Relaxed point defects in BaZnBiAs (I4/mmm)

Each is one defect in a periodic cell, named by the atoms that it adds and removes. Nearby atoms may have rearranged, and its site needn't be the most stable one. Unless it was free, the lattice is the bulk crystal's, which may come from another functional.

One Zn vacancy (As12Ba12Bi12Zn11), relaxed in r2SCAN+rVV10:
47
Lattice="4.4184 -8.8368 0 2.2092 -6.6276 11.512 -8.8368 -13.2552 23.0241" pbc="T T T"
As 2.101 -6.636 4.363
Zn -0.018 -6.647 5.713
Zn 4.449 -11.109 5.813
Zn 2.314 -8.748 5.761
As 0.006 -8.843 7.148
As 0.007 -4.488 7.157
Ba 2.28 -6.64 8.487
Ba 2.22 -11.068 8.555
Ba -2.205 -6.628 8.57
Bi -2.21 -8.834 11.448
Bi 2.218 -8.836 11.424
Bi 2.216 -13.258 11.45
Bi -0.011 -15.46 11.566
Bi 4.436 -15.47 11.6
Bi 0.003 -11.048 11.597
Ba 2.206 -15.466 14.472
Ba -2.199 -11.046 14.481
Ba 2.21 -11.04 14.482
As -0.003 -17.665 15.905
As 4.427 -17.679 15.907
As 0.003 -13.257 15.852
Zn -2.184 -13.244 17.224
Zn 2.212 -17.671 17.28
Zn -2.236 -17.605 17.324
Zn -0.005 -15.451 17.278
Zn -4.513 -11.133 17.271
Zn 0.009 -11.061 17.279
As -2.21 -15.396 18.672
As -2.209 -11.04 18.655
As -6.627 -10.911 18.658
Ba -4.486 -13.245 19.987
Ba -4.415 -17.675 20.069
Ba -0.007 -17.648 20.062
Bi -0.006 -19.878 22.907
Bi -4.421 -15.465 22.936
Bi -4.414 -19.886 22.951
Bi -2.21 -22.092 23.108
Bi -6.617 -17.677 23.147
Bi -2.217 -17.669 23.157
Ba 0.003 -22.096 25.976
Ba -4.414 -22.036 26.058
Ba -4.42 -17.733 26.078
As -2.207 -24.299 27.415
As -2.096 -19.879 27.387
Zn -2.303 -21.997 28.778
Zn -6.533 -17.773 28.782
As -4.414 -22.227 30.177

One interstitial H atom (As8Ba8Bi8HZn8), relaxed in r2SCAN+rVV10 with the lattice free:
33
Lattice="2.2322 -2.197 -11.4381 2.2431 -11.0662 -11.4202 -13.3871 13.2741 22.8596" pbc="T T T"
As 2.248 -11.045 -18.525
Ba 2.247 -11.026 -14.352
Ba 2.193 -6.608 -14.384
Bi 2.128 -4.395 -11.472
Bi -0.002 -6.637 -11.448
Ba -2.147 -6.633 -8.497
As 0.01 -4.4 -7.108
Zn -2.233 -4.393 -5.772
Zn 0.017 -6.622 -5.717
Zn 0.012 -2.191 -5.738
As -2.223 -6.62 -4.39
As -2.232 -2.185 -4.389
Ba -4.398 -4.405 -2.941
Ba -4.455 0.045 -2.923
Bi -4.299 -2.188 -0.028
Bi -6.696 0.021 -0.037
Bi -2.231 0.253 -0.04
Bi -4.543 2.244 -0.016
Ba -8.917 0.028 2.852
Ba -4.456 0.021 2.853
As -6.692 2.235 4.294
As -6.697 6.653 4.266
Zn -6.693 0.012 5.672
Zn -8.901 2.222 5.699
Zn -4.474 2.217 5.681
Zn -6.698 4.449 5.661
As -8.902 0.01 7.073
As -8.912 4.458 7.056
H -8.912 6.624 9.689
Bi -11.013 4.454 11.421
Bi -8.93 6.947 11.53
Ba -11.226 6.636 14.364
Zn -11.141 8.875 17.117

One interstitial O atom (As16Ba16Bi16OZn16), relaxed in r2SCAN+rVV10 with the lattice free:
65
Lattice="0 8.8419 0.0001 -8.8513 -8.8418 0.0091 -17.7247 -17.6834 23.1642" pbc="T T T"
O -4.328 -2.236 1.759
Ba -8.859 -4.439 2.901
Ba -4.419 -4.382 2.876
Ba -4.419 -0.09 2.876
Ba -8.859 -0.034 2.901
As -11.042 -6.657 4.42
As -6.662 2.185 4.409
As -11.012 -2.236 4.487
As -6.68 -2.236 4.468
Zn -13.274 -11.079 5.811
Zn -11.034 -8.856 5.831
Zn -8.846 -6.658 5.825
Zn -11.032 -4.459 5.832
Zn -6.663 -4.46 5.818
Zn -6.661 -0.013 5.818
Zn -4.425 2.186 5.777
Zn -8.844 -2.235 5.867
As -13.273 -8.86 7.192
As -13.273 -4.454 7.192
As -8.843 -4.467 7.264
As -8.843 -0.006 7.264
Ba -15.477 -11.078 8.67
Ba -15.476 -6.657 8.688
Ba -11.063 -6.657 8.682
Ba -11.062 -2.236 8.663
Bi -17.692 -15.635 11.599
Bi -15.615 -13.288 11.589
Bi -13.266 -11.214 11.578
Bi -17.692 -10.942 11.581
Bi -15.344 -8.868 11.588
Bi -11.189 -8.868 11.584
Bi -13.266 -6.521 11.597
Bi -10.917 -4.446 11.585
Ba -19.9 -15.499 14.488
Ba -19.902 -11.078 14.476
Ba -15.477 -11.078 14.47
Ba -15.478 -6.657 14.481
As -17.684 -13.277 15.965
As -17.684 -8.879 15.965
As -13.265 -8.875 15.954
As -13.265 -4.439 15.954
Zn -19.898 -17.726 17.337
Zn -17.683 -15.5 17.327
Zn -19.896 -13.272 17.337
Zn -15.476 -13.275 17.347
Zn -15.475 -8.881 17.347
Zn -13.265 -6.656 17.304
Zn -22.116 -19.921 17.36
Zn -17.684 -11.077 17.363
As -19.898 -15.499 18.705
As -15.477 -6.657 18.713
As -19.908 -11.078 18.751
As -15.458 -11.078 18.768
Ba -22.101 -17.636 20.149
Ba -22.101 -13.362 20.148
Ba -17.698 -13.293 20.198
Ba -17.698 -8.863 20.198
Bi -22.486 -19.919 22.896
Bi -24.377 -22.288 23.073
Bi -26.532 -19.92 23.135
Bi -19.927 -17.831 23.075
Bi -24.378 -17.551 23.074
Bi -22.089 -15.5 23.101
Bi -17.987 -15.498 23.098
Bi -19.928 -13.166 23.075

One interstitial F atom (As16Ba16Bi16FZn16), relaxed in r2SCAN+rVV10 with the lattice free:
65
Lattice="-8.8106 0.0001 0.0044 -8.8106 -8.8235 0.0043 -17.6315 -17.6471 23.3735" pbc="T T T"
Bi -8.982 -6.607 0.017
Bi -8.666 -2.197 0.075
F -4.386 -2.196 2.343
Ba -17.614 -8.827 3.004
Ba -13.202 -8.763 3.008
Ba -13.202 -4.453 3.008
Ba -8.804 -4.389 3
As -6.626 -6.608 4.547
As -19.748 -11.02 4.61
As -15.468 -11.02 4.604
As -10.974 -6.608 4.552
Zn -13.204 -11.021 5.911
Zn -13.204 -6.607 5.941
Zn -19.773 -13.225 5.971
Zn -15.444 -13.226 5.966
Zn -17.607 -11.018 6.003
Zn -15.442 -8.813 5.966
Zn -10.965 -8.814 5.967
Zn -8.798 -6.609 5.973
As -22.014 -13.23 7.327
As -13.203 -8.809 7.322
As -17.607 -13.253 7.422
As -8.797 -8.787 7.417
Ba -24.207 -15.431 8.842
Ba -19.818 -15.431 8.839
Ba -19.816 -11.02 8.813
Ba -15.399 -11.02 8.812
Bi -24.073 -17.639 11.741
Bi -19.949 -17.638 11.739
Bi -17.606 -15.572 11.747
Bi -19.666 -13.224 11.739
Bi -15.545 -13.224 11.737
Bi -13.2 -11.161 11.726
Bi -17.606 -10.879 11.728
Bi -22.011 -15.29 11.751
Ba -28.62 -19.843 14.634
Ba -24.21 -19.843 14.632
Ba -24.21 -15.431 14.64
Ba -19.809 -15.431 14.638
As -26.414 -17.639 16.088
As -22.009 -17.643 16.148
As -22.01 -13.22 16.148
As -17.603 -13.223 16.083
Zn -28.574 -22.033 17.506
Zn -24.253 -22.036 17.508
Zn -26.411 -19.842 17.512
Zn -22.011 -19.844 17.532
Zn -24.251 -17.65 17.508
Zn -19.765 -17.653 17.502
Zn -22.008 -15.431 17.487
Zn -17.601 -15.432 17.493
As -28.596 -19.843 18.92
As -24.231 -19.843 18.921
As -19.773 -15.431 18.884
As -15.429 -15.431 18.887
Ba -30.811 -22.126 20.268
Ba -22 -17.56 20.263
Ba -26.417 -22.045 20.47
Ba -26.417 -17.641 20.47
Bi -22.231 -19.843 22.831
Bi -30.687 -24.255 23.289
Bi -33.006 -26.325 23.376
Bi -24.195 -22.185 23.372
Bi -28.674 -21.86 23.371
Bi -19.862 -17.826 23.367

One interstitial C atom (As16Ba16Bi16CZn16, net moment 1 μB), relaxed in r2SCAN+rVV10 with the lattice free:
65
Lattice="-8.8867 0.0274 0.0245 -8.8593 -8.8599 0.0003 -17.7801 -17.6597 23.0229" pbc="T T T"
Ba -8.739 -4.548 2.796
Ba -13.301 -8.845 2.916
Ba -13.256 -4.365 2.95
Ba -17.783 -8.889 2.951
As -19.555 -11.452 4.15
As -15.533 -11.046 4.318
As -11.101 -6.613 4.318
As -15.528 -6.619 4.385
C -11.87 -10.273 4.864
Zn -15.517 -13.248 5.741
Zn -17.619 -11.103 5.7
Zn -8.897 -6.63 5.741
Zn -11.044 -4.528 5.7
Zn -13.509 -10.898 5.766
Zn -15.536 -8.8 5.819
Zn -11.248 -8.635 5.768
Zn -13.348 -6.61 5.819
As -13.263 -13.201 7.034
As -8.945 -8.883 7.035
As -17.725 -13.282 7.169
As -13.472 -8.674 7.357
Ba -11.146 -11.001 8.479
Ba -20.006 -15.421 8.648
Ba -15.582 -15.426 8.649
Ba -15.585 -11 8.647
Bi -20.132 -17.654 11.493
Bi -17.782 -15.567 11.548
Bi -19.886 -13.203 11.504
Bi -15.7 -13.214 11.55
Bi -13.342 -11.136 11.491
Bi -17.814 -10.863 11.504
Bi -24.317 -17.643 11.557
Bi -22.234 -15.295 11.556
Ba -24.43 -19.866 14.425
Ba -19.986 -19.881 14.396
Ba -15.556 -15.451 14.429
Ba -20.001 -15.436 14.423
As -22.208 -17.658 15.876
As -17.77 -17.672 15.869
As -17.784 -13.223 15.886
As -13.335 -13.236 15.869
Zn -22.196 -19.878 17.248
Zn -19.99 -17.668 17.247
Zn -17.773 -15.456 17.248
Zn -15.553 -13.232 17.248
Zn -26.648 -19.864 17.259
Zn -24.424 -17.657 17.259
Zn -22.211 -15.44 17.259
Zn -20.001 -13.22 17.259
As -28.864 -19.862 18.646
As -24.415 -19.876 18.629
As -19.99 -15.451 18.629
As -24.43 -15.436 18.636
Ba -31.067 -22.083 20.089
Ba -26.631 -22.095 20.063
Ba -26.642 -17.658 20.087
Ba -22.201 -17.665 20.095
Bi -26.482 -24.347 22.942
Bi -24.391 -21.98 22.944
Bi -28.837 -26.413 22.997
Bi -31.184 -24.294 23.016
Bi -28.84 -22.229 22.986
Bi -26.754 -19.874 22.988
Bi -22.049 -19.899 23
Bi -24.419 -17.799 23.015

One interstitial P atom (As16Ba16Bi16PZn16), relaxed in r2SCAN+rVV10 with the lattice free:
65
Lattice="-0.0001 8.8257 0 -8.836 -8.8256 0 -17.6718 -17.6513 23.4004" pbc="T T T"
As -2.207 6.618 2.744
Ba -8.811 -4.411 2.931
Ba -4.438 -4.412 2.931
Ba -8.811 -0.004 2.931
Ba -4.438 -0.004 2.931
As -6.625 2.205 4.539
As -11.043 -6.62 4.552
As -6.625 -2.208 4.571
P -11.043 -2.208 5.065
Zn -13.316 -11.034 6.042
Zn -11.044 -8.751 6.036
Zn -13.276 -6.619 5.962
Zn -8.81 -6.622 5.962
Zn -11.041 -4.49 6.036
Zn -6.626 -4.445 5.97
Zn -8.769 -2.207 6.042
Zn -6.623 0.03 5.97
As -13.282 -8.794 7.418
As -13.282 -4.447 7.418
As -8.803 -4.447 7.418
As -8.803 0.032 7.418
Ba -11.043 -2.208 8.835
Ba -15.461 -11.033 8.885
Ba -15.461 -6.62 8.893
Ba -11.043 -6.62 8.889
Bi -17.669 -15.583 11.803
Bi -15.597 -13.239 11.801
Bi -13.249 -11.17 11.774
Bi -17.671 -10.896 11.774
Bi -15.324 -8.827 11.801
Bi -11.179 -8.829 11.774
Bi -13.252 -6.484 11.803
Bi -10.906 -4.412 11.774
Ba -19.878 -15.446 14.683
Ba -19.879 -11.033 14.673
Ba -15.46 -11.033 14.684
Ba -15.461 -6.62 14.694
As -17.671 -13.24 16.16
As -17.671 -8.827 16.16
As -13.249 -8.827 16.16
As -13.25 -4.414 16.16
Zn -22.083 -19.86 17.543
Zn -19.879 -17.654 17.548
Zn -22.081 -15.445 17.547
Zn -17.676 -15.447 17.547
Zn -19.878 -13.238 17.548
Zn -15.461 -13.239 17.541
Zn -17.674 -11.032 17.543
Zn -15.46 -8.828 17.541
As -19.878 -15.446 18.945
As -19.879 -11.033 18.944
As -15.46 -11.033 18.933
As -15.461 -6.62 18.935
Ba -22.096 -22.062 20.396
Ba -22.096 -17.656 20.396
Ba -17.661 -13.236 20.396
Ba -17.66 -8.83 20.396
Bi -26.348 -19.859 23.294
Bi -22.245 -19.859 23.294
Bi -19.878 -17.766 23.286
Bi -19.879 -13.126 23.286
Bi -24.296 -22.213 23.356
Bi -24.297 -17.505 23.356
Bi -21.948 -15.447 23.361
Bi -17.809 -15.446 23.361
